Relaxed point defects in GaAlSbAs (R3m)

Each is one defect in a periodic cell, named by the atoms that it adds and removes. Nearby atoms may have rearranged, and its site needn't be the most stable one. Unless it was free, the lattice is the bulk crystal's, which may come from another functional.

One interstitial As atom (Al12As13Ga12Sb12, charge -3), loosely relaxed in r2SCAN:
49
Lattice="-8.3877 2.4213 -6.8504 -2.0969 -8.4746 -6.8504 -10.4846 1.2107 6.8504" pbc="T T T"
Al -10.498 -3.612 -10.505
Sb -8.45 -4.882 -9.473
Sb -12.644 -4.769 -9.548
Ga -16.828 -4.903 -6.854
Ga -12.574 -4.73 -6.863
Ga -10.704 -1.191 -6.931
Ga -8.485 -4.893 -6.819
Ga -4.352 -4.654 -6.754
Ga -6.216 -1.447 -6.763
Ga -14.891 -1.336 -6.527
As -6.416 -6.329 -6.191
As -8.705 -2.385 -6.195
As -10.482 1.21 -6.163
As -10.555 -6.098 -6.089
As -14.609 -5.924 -6.09
As -16.966 -2.54 -5.95
As -12.664 -2.382 -5.974
As -6.096 -3.505 -5.234
Al -4.283 -2.466 -3.927
Al -6.302 -5.783 -3.731
Al -8.16 -2.573 -3.741
Al -6.281 1.185 -3.657
Al -10.384 1.266 -3.717
Al -10.502 -6.067 -3.631
Al -14.695 -6.035 -3.622
Al -16.827 -2.459 -3.53
Al -12.52 -2.417 -3.537
Al -14.646 1.258 -3.539
Sb -8.329 -7.179 -2.659
Sb -10.38 -3.63 -2.658
Sb -2.201 -3.578 -2.748
Sb -8.353 -0.1 -2.703
Sb -4.197 -0.11 -2.742
Sb -12.454 0.075 -2.718
Sb -14.679 -3.615 -2.584
Sb -16.763 -0.017 -2.59
Sb -6.22 -3.589 -2.194
Ga -4.284 -0.189 -0.073
Ga -12.191 0.219 -0.093
Ga -10.554 -3.657 -0.001
Ga -8.286 -0.056 -0.016
Ga -0.006 -0.006 -0.007
As -14.159 -0.909 0.525
As -12.682 -4.803 0.737
As -16.791 2.308 0.734
As -10.335 -1.221 0.761
As -6.294 -1.3 0.874
Al -10.48 -1.238 3.228
Sb -10.492 1.204 4.192

One interstitial As atom (Al12As13Ga12Sb12, charge +2, atomic moments summing to 0.5 μB), loosely relaxed in r2SCAN:
49
Lattice="-8.3877 2.4213 -6.8504 -2.0969 -8.4746 -6.8504 -10.4846 1.2107 6.8504" pbc="T T T"
Al -10.464 -3.618 -10.51
Sb -8.384 -4.883 -9.545
Sb -12.539 -4.824 -9.462
Ga -8.335 -4.867 -6.908
Ga -10.467 -1.182 -6.885
Ga -16.776 -4.87 -6.837
Ga -12.549 -4.844 -6.778
Ga -4.193 -4.848 -6.815
Ga -8.376 2.409 -6.789
As -10.405 -6.093 -6.167
As -16.752 -2.427 -6.167
As -8.368 -2.431 -6.203
As -14.683 -6.065 -6.088
As -6.27 -6.073 -6.108
As -12.552 -2.38 -6.125
As -10.474 1.214 -6.097
Al -8.252 -2.385 -3.786
Al -10.299 -6.164 -3.723
Al -6.237 -6.083 -3.662
Al -4.202 -2.455 -3.677
Al -16.869 -2.387 -3.749
Al -12.583 -2.246 -3.669
Al -14.679 1.193 -3.691
Al -6.326 1.185 -3.678
Al -14.842 -6.136 -3.64
Al -10.462 1.257 -3.65
As -12.507 -4.868 -3.541
Sb -6.277 -3.681 -2.682
Sb -2.095 -3.607 -2.678
Sb -16.748 0 -2.689
Sb -8.416 -0.019 -2.694
Sb -8.293 -7.315 -2.623
Sb -14.802 -3.577 -2.618
Sb -10.347 -3.561 -2.631
Sb -4.293 -0.068 -2.622
Sb -12.561 0.1 -2.623
Ga -8.35 -0.033 -0.059
Ga -10.476 -3.647 0.013
Ga -6.267 -3.63 -0.043
Ga -16.763 -0.012 -0.048
Ga -12.594 0 0.01
Ga -4.186 -0.015 0.01
As -12.566 -4.841 0.722
As -14.673 -1.21 0.731
As -10.466 -1.213 0.675
As -6.273 -1.225 0.726
As -16.761 2.394 0.73
Al -10.469 -1.315 3.092
Sb -10.512 1.063 4.255

One interstitial As atom (Al12As13Ga12Sb12, charge -2, atomic moments summing to 0.6 μB), loosely relaxed in r2SCAN:
49
Lattice="-8.3877 2.4213 -6.8504 -2.0969 -8.4746 -6.8504 -10.4846 1.2107 6.8504" pbc="T T T"
Al -10.489 -3.615 -10.5
Sb -8.445 -4.878 -9.462
Sb -12.613 -4.791 -9.532
Ga -16.833 -4.911 -6.857
Ga -12.582 -4.752 -6.857
Ga -10.697 -1.211 -6.895
Ga -8.491 -4.898 -6.819
Ga -4.305 -4.712 -6.792
Ga -6.244 -1.375 -6.794
Ga -14.942 -1.365 -6.578
As -6.4 -6.278 -6.167
As -8.658 -2.398 -6.171
As -10.495 1.204 -6.156
As -10.552 -6.096 -6.083
As -14.626 -5.943 -6.087
As -12.692 -2.39 -6.003
As -16.993 -2.554 -5.947
As -5.975 -3.428 -5.221
Al -4.197 -2.418 -3.895
Al -6.268 -5.856 -3.701
Al -8.208 -2.499 -3.709
Al -6.276 1.195 -3.652
Al -10.401 1.257 -3.713
Al -10.492 -6.061 -3.628
Al -14.688 -6.043 -3.621
Al -12.533 -2.423 -3.563
Al -14.652 1.249 -3.563
Al -16.83 -2.459 -3.526
Sb -8.334 -7.193 -2.659
Sb -10.394 -3.626 -2.659
Sb -2.171 -3.595 -2.715
Sb -8.357 -0.054 -2.683
Sb -4.194 -0.078 -2.713
Sb -12.474 0.058 -2.723
Sb -14.679 -3.622 -2.607
Sb -16.762 -0.013 -2.609
Sb -6.23 -3.593 -2.262
Ga -12.195 0.213 -0.104
Ga -10.567 -3.658 -0.005
Ga -4.293 -0.166 -0.041
Ga -8.304 -0.052 -0.005
Ga -0.022 -0.015 -0.012
As -14.211 -0.944 0.481
As -12.674 -4.819 0.744
As -16.799 2.326 0.742
As -6.309 -1.319 0.847
As -10.356 -1.23 0.766
Al -10.481 -1.233 3.232
Sb -10.483 1.207 4.19

One interstitial Sb atom (Al12As12Ga12Sb13, charge +1), loosely relaxed in r2SCAN:
49
Lattice="-8.3877 2.4213 -6.8504 -2.0969 -8.4746 -6.8504 -10.4846 1.2107 6.8504" pbc="T T T"
Al -10.615 -3.59 -10.472
Sb -8.492 -4.836 -9.636
Sb -12.64 -4.883 -9.48
As -8.899 -6.272 -7.447
Ga -16.87 -4.8 -6.857
Ga -12.962 -4.717 -6.897
Ga -14.69 -1.171 -6.781
Ga -10.547 -1.218 -6.847
Ga -8.498 2.371 -6.829
Ga -7.682 -4.494 -6.547
As -14.872 -6.046 -6.057
As -12.621 -2.393 -6.053
As -10.568 1.198 -6.062
Sb -11.046 -6.263 -6.022
As -5.863 -6.014 -5.995
As -16.75 -2.427 -6.01
As -8.307 -2.228 -6.042
Al -6.363 1.185 -3.71
Al -14.728 -6.052 -3.608
Al -6.265 -6.012 -3.584
Al -12.591 -2.419 -3.603
Al -8.378 -2.428 -3.593
Al -4.233 -2.385 -3.586
Al -14.719 1.224 -3.612
Al -10.554 1.17 -3.61
Al -16.724 -2.427 -3.532
Al -10.525 -6.042 -3.45
Sb -8.376 -7.243 -2.656
Sb -14.64 -3.654 -2.596
Sb -10.486 -3.6 -2.599
Sb -6.299 -3.618 -2.578
Sb -2.149 -3.619 -2.618
Sb -16.802 0.006 -2.632
Sb -12.642 -0.005 -2.614
Sb -8.45 -0.022 -2.646
Sb -4.263 0.047 -2.643
Ga -10.452 -3.729 0.049
Ga -14.397 -3.571 0.025
Ga -8.599 -0.309 -0.004
Ga -12.63 0.005 0.027
Ga -16.7 0.087 -0.009
Ga -4.267 0.068 -0.002
As -16.829 2.458 0.706
As -12.487 -4.92 0.793
As -10.639 -1.382 0.816
As -14.671 -1.179 0.805
As -6.356 -1.186 0.789
Al -10.528 -1.24 3.256
Sb -10.561 1.182 4.241

One interstitial Sb atom (Al12As12Ga12Sb13, charge +3), loosely relaxed in r2SCAN:
49
Lattice="-8.3877 2.4213 -6.8504 -2.0969 -8.4746 -6.8504 -10.4846 1.2107 6.8504" pbc="T T T"
Al -10.371 -3.662 -10.468
Sb -8.276 -4.785 -9.464
Sb -12.587 -4.745 -9.472
Ga -20.897 -4.804 -6.851
Ga -8.186 -4.726 -6.855
Ga -10.411 -1.242 -6.88
Ga -16.773 -4.799 -6.767
Ga -14.653 -1.2 -6.794
Ga -12.649 -4.641 -6.692
As -10.445 1.229 -6.27
Sb -10.393 -6.009 -6.059
As -6.194 -6.022 -6.065
As -8.311 -2.353 -6.067
As -14.689 -5.996 -6.024
As -16.71 -2.388 -6.037
As -12.525 -2.285 -6.018
Al -10.486 1.211 -3.906
Al -14.662 -5.976 -3.561
Al -6.374 -5.998 -3.628
Al -8.393 -2.524 -3.632
Al -16.68 -2.373 -3.605
Al -12.467 -2.436 -3.576
Al -4.137 -2.388 -3.557
Al -14.636 1.316 -3.575
Al -6.258 1.314 -3.62
Al -10.531 -6.085 -3.438
Sb -2.065 -3.675 -2.646
Sb -14.603 -3.555 -2.583
Sb -6.226 -3.587 -2.573
Sb -8.306 -0.059 -2.621
Sb -16.673 0.018 -2.586
Sb -4.207 0.049 -2.643
Sb -8.379 -7.216 -2.546
Sb -10.445 -3.656 -2.545
Sb -12.591 -0.004 -2.515
As -10.386 1.272 -1.372
Ga -4.181 0.076 -0.026
Ga -10.443 -3.656 0.086
Ga -14.596 -3.618 0.055
Ga -16.718 0.058 0.05
Ga -8.245 -0.172 0.153
Ga -12.624 -0.029 0.224
As -12.53 -4.847 0.8
As -10.443 -1.254 0.826
As -6.142 -1.235 0.833
As -16.751 2.462 0.796
As -14.693 -1.222 0.855
Al -10.412 -1.242 3.289
Sb -10.542 1.173 4.246

One interstitial Sb atom (Al12As12Ga12Sb13, charge -1), relaxed in r2SCAN:
49
Lattice="-8.3877 2.4213 -6.8504 -2.0969 -8.4746 -6.8504 -10.4846 1.2107 6.8504" pbc="T T T"
Al -10.499 -3.651 -10.456
Sb -12.575 -4.88 -9.494
Sb -8.385 -4.84 -9.492
Ga -10.703 -1.19 -6.966
Ga -8.542 -5.057 -6.89
Ga -4.248 -4.791 -6.867
Ga -16.682 -4.714 -6.855
Ga -12.584 -4.872 -6.845
Ga -14.753 -1.26 -6.785
As -10.567 -6.281 -6.097
As -6.306 -6.119 -6.117
As -14.643 -6.038 -6.105
As -12.718 -2.463 -6.062
As -10.405 1.166 -6.123
Sb -6.905 -2.76 -5.988
As -16.811 -2.377 -5.999
As -9.541 -2.975 -5.831
Al -14.648 -6.056 -3.654
Al -8.339 -2.489 -3.663
Al -4.233 -2.415 -3.74
Al -10.396 1.183 -3.671
Al -14.545 1.253 -3.732
Al -10.456 -6.072 -3.642
Al -6.255 -6.037 -3.649
Al -12.496 -2.47 -3.613
Al -6.228 1.212 -3.647
Al -16.741 -2.41 -3.547
Sb -16.652 0.085 -2.782
Sb -8.337 -7.252 -2.659
Sb -14.635 -3.639 -2.65
Sb -2.104 -3.607 -2.733
Sb -8.314 -0.061 -2.706
Sb -12.493 -0.015 -2.7
Sb -4.14 -0.021 -2.684
Sb -6.263 -3.649 -2.557
Sb -10.433 -3.681 -2.538
Ga -16.3 0.413 -0.228
Ga -12.334 0.036 -0.056
Ga -8.341 -0.16 -0.041
Ga -4.113 -0.039 -0.022
Ga -10.589 -3.734 0.069
As -6.184 -1.231 0.691
As -14.368 -1.133 0.667
As -12.671 -4.882 0.804
As -10.397 -1.301 0.753
As -16.645 2.62 0.751
Al -10.446 -1.198 3.203
Sb -10.455 1.213 4.192
Ga -10.465 1.206 6.829

One interstitial Sb atom (Al12As12Ga12Sb13, charge -3), loosely relaxed in r2SCAN:
49
Lattice="-8.3877 2.4213 -6.8504 -2.0969 -8.4746 -6.8504 -10.4846 1.2107 6.8504" pbc="T T T"
Al -10.445 -3.647 -10.496
Sb -8.375 -4.861 -9.475
Sb -12.556 -4.842 -9.519
Ga -10.64 -1.147 -6.998
Ga -8.638 -5.222 -6.882
Ga -12.567 -4.757 -6.835
Ga -16.732 -4.72 -6.822
Ga -14.713 -1.353 -6.77
Ga -4.42 -4.702 -6.427
As -6.498 -6.294 -6.159
As -10.403 1.209 -6.158
As -10.693 -6.298 -6.078
As -14.615 -5.886 -6.068
Sb -6.733 -2.867 -6.003
As -16.783 -2.389 -5.958
As -12.593 -2.394 -5.997
As -9.395 -2.967 -5.924
Al -4.339 -2.5 -3.994
Al -6.283 -6.083 -3.714
Al -8.322 -2.539 -3.694
Al -14.591 1.233 -3.73
Al -10.383 1.213 -3.712
Al -10.478 -6.082 -3.634
Al -14.676 -5.981 -3.597
Al -6.218 1.195 -3.642
Al -12.556 -2.474 -3.514
Al -16.701 -2.446 -3.497
Sb -2.184 -3.584 -2.8
Sb -4.145 -0.13 -2.755
Sb -16.707 0.076 -2.761
Sb -8.322 -0.085 -2.734
Sb -12.472 0.04 -2.724
Sb -8.355 -7.27 -2.643
Sb -10.423 -3.677 -2.551
Sb -6.252 -3.707 -2.556
Sb -14.658 -3.636 -2.414
Ga -16.208 0.393 -0.211
Ga -4.213 -0.141 -0.087
Ga -12.224 0.28 -0.084
Ga -12.534 -7.203 -0.009
Ga -8.346 -0.18 -0.048
Ga -10.518 -3.741 0.076
As -14.173 -0.909 0.509
As -10.41 -1.272 0.716
As -6.238 -1.327 0.69
As -12.606 -4.823 0.776
As -16.686 2.57 0.758
Al -10.485 -1.193 3.173
Sb -10.477 1.215 4.197

One interstitial Sb atom (Al12As12Ga12Sb13, charge +2, atomic moments summing to 0.5 μB), loosely relaxed in r2SCAN:
49
Lattice="-8.3877 2.4213 -6.8504 -2.0969 -8.4746 -6.8504 -10.4846 1.2107 6.8504" pbc="T T T"
Al -10.335 -3.659 -10.457
Sb -8.261 -4.858 -9.491
Sb -12.562 -4.75 -9.481
Ga -8.204 -4.757 -6.884
Ga -10.411 -1.21 -6.852
Ga -20.936 -4.822 -6.827
Ga -16.801 -4.772 -6.758
Ga -14.652 -1.178 -6.787
Ga -12.699 -4.643 -6.684
As -10.462 1.234 -6.164
Sb -10.419 -6.022 -6.083
As -6.2 -6.029 -6.068
As -8.308 -2.388 -6.096
As -16.731 -2.358 -6.049
As -12.531 -2.278 -6.01
As -14.761 -5.95 -5.945
Al -10.323 1.127 -3.773
Al -8.299 -2.545 -3.661
Al -6.34 -6.041 -3.631
Al -16.693 -2.382 -3.613
Al -12.455 -2.422 -3.561
Al -4.135 -2.409 -3.558
Al -6.19 1.225 -3.644
Al -14.671 1.303 -3.598
Al -14.649 -5.964 -3.503
Al -10.489 -6.066 -3.448
Sb -8.224 -0.117 -2.714
Sb -6.196 -3.653 -2.571
Sb -2.047 -3.664 -2.631
Sb -10.4 -3.63 -2.569
Sb -14.598 -3.531 -2.567
Sb -16.703 0.015 -2.605
Sb -12.603 0.033 -2.553
Sb -4.144 0.016 -2.603
Sb -8.36 -7.233 -2.539
As -10.581 1.391 -1.26
Ga -8.284 -0.15 -0.023
Ga -4.178 0.045 0.015
Ga -16.742 0.056 0.031
Ga -14.604 -3.612 0.068
Ga -10.464 -3.619 0.064
Ga -12.667 0.024 0.209
As -12.533 -4.846 0.803
As -10.462 -1.214 0.797
As -6.201 -1.209 0.811
As -16.756 2.462 0.775
As -14.71 -1.21 0.852
Al -10.421 -1.216 3.259
Sb -10.501 1.191 4.257

One interstitial Ga atom (Al12As12Ga13Sb12, charge +3), loosely relaxed in r2SCAN:
49
Lattice="-8.3877 2.4213 -6.8504 -2.0969 -8.4746 -6.8504 -10.4846 1.2107 6.8504" pbc="T T T"
Al -10.529 -3.849 -10.571
Sb -12.646 -4.874 -9.514
Sb -8.363 -4.831 -9.485
Ga -12.589 -4.845 -6.856
Ga -20.875 -4.788 -6.814
Ga -16.75 -4.811 -6.832
Ga -8.403 -4.848 -6.844
Ga -10.447 -1.344 -6.78
Ga -14.664 -1.199 -6.815
As -10.458 1.226 -6.157
As -10.488 -6.057 -6.139
As -14.666 -6.042 -6.098
As -6.288 -5.981 -6.07
As -16.746 -2.406 -6.083
As -12.584 -2.434 -6.082
As -8.326 -2.449 -6.069
Al -10.376 -5.99 -3.721
Al -14.706 -5.945 -3.653
Al -6.499 1.275 -3.72
Al -6.323 -6.011 -3.624
Al -8.37 -2.47 -3.623
Al -16.75 -2.404 -3.646
Al -12.561 -2.419 -3.632
Al -4.196 -2.423 -3.614
Al -14.667 1.23 -3.63
Al -10.542 1.178 -3.612
Sb -2.03 -3.82 -2.656
Sb -8.448 -0.041 -2.664
Sb -4.32 0.154 -2.653
Sb -8.406 -7.261 -2.625
Sb -14.664 -3.576 -2.616
Sb -10.496 -3.649 -2.625
Sb -6.269 -3.618 -2.589
Sb -16.726 -0.009 -2.616
Sb -12.61 -0.015 -2.64
Ga -2.19 -1.267 -1.896
Ga -14.678 -3.592 0.017
Ga -10.443 -3.628 0.02
Ga -16.74 -0.018 0.018
Ga -12.56 0.016 0.006
Ga -8.398 -0.007 -0.004
Ga -4.289 0.101 0.073
As -12.566 -4.8 0.725
As -16.732 2.414 0.724
As -14.628 -1.182 0.792
As -10.474 -1.206 0.75
As -6.304 -1.203 0.771
Al -10.411 -1.283 3.196
Sb -10.47 1.223 4.198

One interstitial Ga atom (Al12As12Ga13Sb12, charge +2, atomic moments summing to 0.5 μB), relaxed in r2SCAN:
49
Lattice="-8.3877 2.4213 -6.8504 -2.0969 -8.4746 -6.8504 -10.4846 1.2107 6.8504" pbc="T T T"
Al -10.499 -3.81 -10.556
Sb -12.614 -4.856 -9.499
Sb -8.344 -4.816 -9.486
Ga -20.898 -4.798 -6.837
Ga -16.752 -4.821 -6.84
Ga -12.584 -4.846 -6.847
Ga -8.393 -4.844 -6.844
Ga -4.203 -4.823 -6.841
Ga -10.48 -1.322 -6.784
Ga -14.675 -1.206 -6.83
Ga -6.282 -1.223 -6.84
As -14.671 -6.054 -6.103
As -10.478 -6.048 -6.126
As -6.291 -6.008 -6.068
As -16.757 -2.41 -6.09
As -12.599 -2.443 -6.07
As -8.351 -2.44 -6.068
As -10.482 1.211 -6.101
Al -14.695 -5.994 -3.659
Al -10.351 -5.978 -3.699
Al -6.451 1.288 -3.705
Al -6.298 -6.028 -3.621
Al -16.743 -2.401 -3.648
Al -12.575 -2.43 -3.621
Al -8.369 -2.439 -3.621
Al -4.21 -2.428 -3.638
Al -14.679 1.223 -3.621
Al -10.524 1.187 -3.583
Sb -2.075 -3.791 -2.669
Sb -4.321 0.101 -2.665
Sb -8.371 -7.267 -2.63
Sb -14.672 -3.613 -2.629
Sb -10.48 -3.616 -2.634
Sb -6.277 -3.624 -2.613
Sb -16.751 0 -2.627
Sb -12.612 -0.018 -2.639
Sb -8.415 -0.02 -2.647
Ga -2.131 -1.231 -1.864
Ga -10.453 -3.623 0.006
Ga -12.585 -0.002 0.001
Ga -8.396 0.001 0.006
Ga -4.286 0.062 0.071
As -12.567 -4.808 0.728
As -10.483 -1.205 0.747
As -16.742 2.421 0.728
As -14.667 -1.201 0.771
As -6.319 -1.211 0.781
Al -10.441 -1.255 3.192
Sb -10.403 1.258 4.153

One interstitial Al atom (Al13As12Ga12Sb12, charge +3), relaxed in r2SCAN:
49
Lattice="-8.3877 2.4213 -6.8504 -2.0969 -8.4746 -6.8504 -10.4846 1.2107 6.8504" pbc="T T T"
Al -10.495 -3.808 -10.549
Sb -12.623 -4.843 -9.508
Sb -8.352 -4.825 -9.482
Ga -12.59 -4.851 -6.851
Ga -8.41 -4.851 -6.842
Ga -20.864 -4.779 -6.803
Ga -16.751 -4.818 -6.843
Ga -4.208 -4.813 -6.844
Ga -10.474 -1.346 -6.77
Ga -14.68 -1.212 -6.845
Ga -6.272 -1.234 -6.842
As -14.67 -6.056 -6.101
As -10.49 -6.055 -6.124
As -6.295 -5.998 -6.074
As -16.758 -2.412 -6.095
As -12.605 -2.44 -6.084
As -8.344 -2.445 -6.074
As -10.474 1.222 -6.149
Al -14.687 -5.974 -3.655
Al -10.358 -5.982 -3.7
Al -16.755 -2.408 -3.655
Al -6.445 1.286 -3.699
Al -6.321 -6.032 -3.626
Al -8.388 -2.456 -3.626
Al -12.579 -2.423 -3.633
Al -4.218 -2.435 -3.636
Al -14.679 1.213 -3.634
Al -10.501 1.2 -3.584
Sb -12.596 -0.008 -2.659
Sb -8.408 -0.035 -2.657
Sb -8.389 -7.281 -2.632
Sb -2.07 -3.753 -2.65
Sb -14.677 -3.596 -2.626
Sb -10.502 -3.627 -2.632
Sb -6.288 -3.627 -2.622
Sb -16.745 -0.015 -2.624
Sb -4.283 0.085 -2.649
Al -2.119 -1.228 -1.817
Ga -10.449 -3.624 0.008
Ga -12.568 0.008 -0.011
Ga -8.402 0 0.001
Ga -4.311 0.082 0.08
As -12.574 -4.791 0.735
As -10.484 -1.202 0.749
As -16.731 2.406 0.733
As -14.643 -1.19 0.77
As -6.32 -1.22 0.766
Al -10.422 -1.256 3.196
Sb -10.427 1.246 4.189

One interstitial Al atom (Al13As12Ga12Sb12, charge +2, atomic moments summing to 0.5 μB), relaxed in r2SCAN:
49
Lattice="-8.3877 2.4213 -6.8504 -2.0969 -8.4746 -6.8504 -10.4846 1.2107 6.8504" pbc="T T T"
Al -10.49 -3.785 -10.541
Sb -12.609 -4.846 -9.503
Sb -8.345 -4.818 -9.487
Ga -12.583 -4.854 -6.851
Ga -20.878 -4.787 -6.814
Ga -16.745 -4.823 -6.845
Ga -8.395 -4.845 -6.845
Ga -4.205 -4.83 -6.844
Ga -10.491 -1.335 -6.771
Ga -14.68 -1.211 -6.84
Ga -6.288 -1.221 -6.843
As -14.669 -6.058 -6.106
As -10.478 -6.048 -6.124
As -6.295 -6.013 -6.069
As -12.61 -2.453 -6.071
As -16.76 -2.412 -6.095
As -8.356 -2.442 -6.068
As -10.488 1.209 -6.126
Al -14.684 -6.004 -3.663
Al -10.35 -5.978 -3.693
Al -16.749 -2.404 -3.652
Al -4.217 -2.434 -3.652
Al -6.423 1.282 -3.691
Al -6.302 -6.033 -3.621
Al -12.582 -2.431 -3.622
Al -8.377 -2.437 -3.621
Al -14.688 1.216 -3.623
Al -10.51 1.195 -3.589
Sb -2.086 -3.754 -2.659
Sb -12.606 -0.012 -2.652
Sb -8.402 -0.019 -2.651
Sb -4.293 0.07 -2.658
Sb -8.369 -7.275 -2.633
Sb -14.677 -3.619 -2.633
Sb -10.484 -3.612 -2.636
Sb -6.282 -3.625 -2.624
Sb -16.762 -0.003 -2.63
Al -2.107 -1.219 -1.816
Ga -10.453 -3.616 0.002
Ga -12.59 -0.003 -0.008
Ga -8.403 0.008 0.002
Ga -4.305 0.058 0.081
As -12.561 -4.796 0.739
As -10.487 -1.2 0.741
As -16.728 2.42 0.738
As -14.673 -1.205 0.758
As -6.335 -1.216 0.779
Al -10.444 -1.241 3.186
Sb -10.401 1.259 4.164

Sb in place of one Al atom (Al11As12Ga12Sb13, charge +1, atomic moments summing to 0.5 μB), relaxed in r2SCAN:
48
Lattice="-8.3877 2.4213 -6.8504 -2.0969 -8.4746 -6.8504 -10.4846 1.2107 6.8504" pbc="T T T"
Al -10.485 -3.626 -10.465
Sb -8.36 -4.832 -9.565
Sb -12.6 -4.843 -9.538
Ga -12.613 -4.817 -6.91
Ga -8.319 -4.802 -6.945
Ga -16.769 -4.85 -6.76
Ga -4.189 -4.835 -6.843
Ga -10.484 -1.206 -6.849
Ga -8.409 2.405 -6.705
As -10.441 -6.029 -6.413
As -14.646 -6.056 -6.063
As -6.284 -6.046 -6.119
As -16.752 -2.411 -6.099
As -12.574 -2.424 -6.107
As -8.377 -2.419 -6.118
As -10.512 1.194 -6.04
Al -6.281 -6.028 -3.676
Al -16.751 -2.411 -3.653
Al -12.625 -2.426 -3.661
Al -8.355 -2.43 -3.674
Al -14.697 1.166 -3.661
Sb -10.507 -6.073 -3.637
Al -14.694 -6.045 -3.615
Al -4.195 -2.427 -3.629
Al -10.514 1.191 -3.601
Al -6.284 1.199 -3.613
Sb -6.288 -3.636 -2.656
Sb -8.397 -0.021 -2.684
Sb -8.25 -7.351 -2.559
Sb -14.681 -3.636 -2.638
Sb -2.106 -3.631 -2.638
Sb -10.486 -3.482 -2.567
Sb -16.777 -0.004 -2.641
Sb -12.599 -0.017 -2.63
Sb -4.193 -0.015 -2.641
Ga -8.376 -0.044 -0.056
Ga -6.284 -3.634 -0.016
Ga -16.765 -0.003 0.004
Ga -12.588 -0.006 0.017
Ga -4.188 -0.002 -0.001
Ga -10.486 -3.628 0.083
As -6.284 -1.21 0.743
As -12.583 -4.832 0.784
As -14.67 -1.208 0.771
As -10.469 -1.186 0.785
As -16.764 2.409 0.785
Al -10.484 -1.234 3.234
Sb -10.629 1.124 4.371

Sb in place of one Al atom (Al23As24Ga24Sb25, charge +2), relaxed in r2SCAN:
96
Lattice="4.1938 -12.1065 -6.8504 8.3877 -9.6852 6.8504 -10.4846 -10.8959 0" pbc="T T T"
Ga -6.281 -22.992 -6.842
As -2.109 -20.586 -6.083
As -0.01 -16.96 -6.073
As 2.103 -13.308 -6.08
Al -4.179 -24.221 -3.633
Al 0.01 -24.214 -3.635
Al -6.289 -20.579 -3.63
Al -2.089 -20.585 -3.627
Al 2.087 -20.582 -3.634
Al -4.192 -16.951 -3.621
Al 0.001 -16.96 -3.611
Al 4.196 -16.968 -3.622
Al -2.105 -13.318 -3.611
Al 2.089 -13.329 -3.619
Al -0.013 -9.686 -3.621
Sb -2.085 -25.429 -2.66
Sb -4.194 -21.796 -2.663
Sb 0.003 -21.797 -2.651
Sb -6.293 -18.159 -2.656
Sb -2.1 -18.166 -2.653
Sb -4.203 -14.527 -2.653
Sb -0.006 -14.532 -2.653
Sb 4.202 -14.528 -2.667
Sb 2.096 -10.896 -2.667
Sb 2.103 -25.436 -2.643
Sb 4.182 -21.79 -2.632
Sb 2.101 -18.166 -2.646
Sb 6.307 -18.161 -2.638
Sb -2.103 -10.893 -2.646
Sb 0.007 -7.253 -2.641
Ga 0.01 -29.053 0.002
Ga 4.195 -29.061 0.006
Ga -2.08 -25.434 -0.025
Ga 2.095 -25.418 0
Ga -4.13 -21.756 -0.031
Ga 0.01 -21.782 -0.014
Ga 4.171 -21.789 0.015
Ga 2.088 -18.18 -0.009
Ga 6.281 -18.178 0.004
Ga -6.292 -18.138 -0.02
Ga -2.089 -18.145 -0.016
Ga 4.182 -14.606 -0.034
Ga -8.385 -14.515 0.005
Ga -4.198 -14.52 -0.013
Ga -0.023 -14.535 -0.017
Ga -6.292 -10.898 -0.003
Ga -2.125 -10.894 -0.008
Ga 2.021 -10.862 -0.033
Ga -4.211 -7.282 0.018
Ga -0.027 -7.263 0.002
Ga 6.286 -25.422 0.087
Ga 8.378 -21.796 0.088
Ga -2.113 -3.632 0.086
As 4.189 -12.106 0.632
As -2.084 -23.006 0.738
As -4.194 -19.353 0.74
As 2.077 -15.747 0.74
As 6.297 -15.742 0.735
As -0.022 -12.11 0.741
As 2.092 -8.459 0.736
As 2.097 -30.26 0.766
As 0.004 -26.632 0.759
As 4.182 -26.637 0.77
As 2.088 -23.002 0.766
As 6.273 -22.995 0.777
As -0.01 -19.366 0.762
As 4.185 -19.369 0.765
As 8.391 -19.357 0.771
As -6.291 -15.728 0.757
As -2.108 -15.732 0.76
As -8.389 -12.098 0.763
As -4.201 -12.106 0.763
As -2.109 -8.476 0.764
As 0.003 -4.838 0.769
Al 0.003 -26.636 3.211
Al -2.041 -22.964 3.179
Al 2.093 -23.002 3.221
Al 0.012 -19.373 3.215
Al 4.186 -19.387 3.219
Al -4.132 -19.348 3.18
Al 2.107 -15.818 3.18
Al 6.273 -15.822 3.175
Al -6.287 -15.743 3.209
Al -2.094 -15.746 3.211
Al -0.051 -12.067 3.181
Al 2.023 -8.453 3.177
Sb 4.202 -12.105 3.268
Sb -0.003 -24.221 4.21
Sb -2.09 -20.577 4.214
Sb 2.094 -20.585 4.207
Sb 4.19 -16.965 4.222
Sb -4.197 -16.947 4.207
Sb -0.008 -16.949 4.212
Sb 1.948 -13.411 4.255
Sb 6.448 -13.418 4.255
Sb 4.185 -9.499 4.26
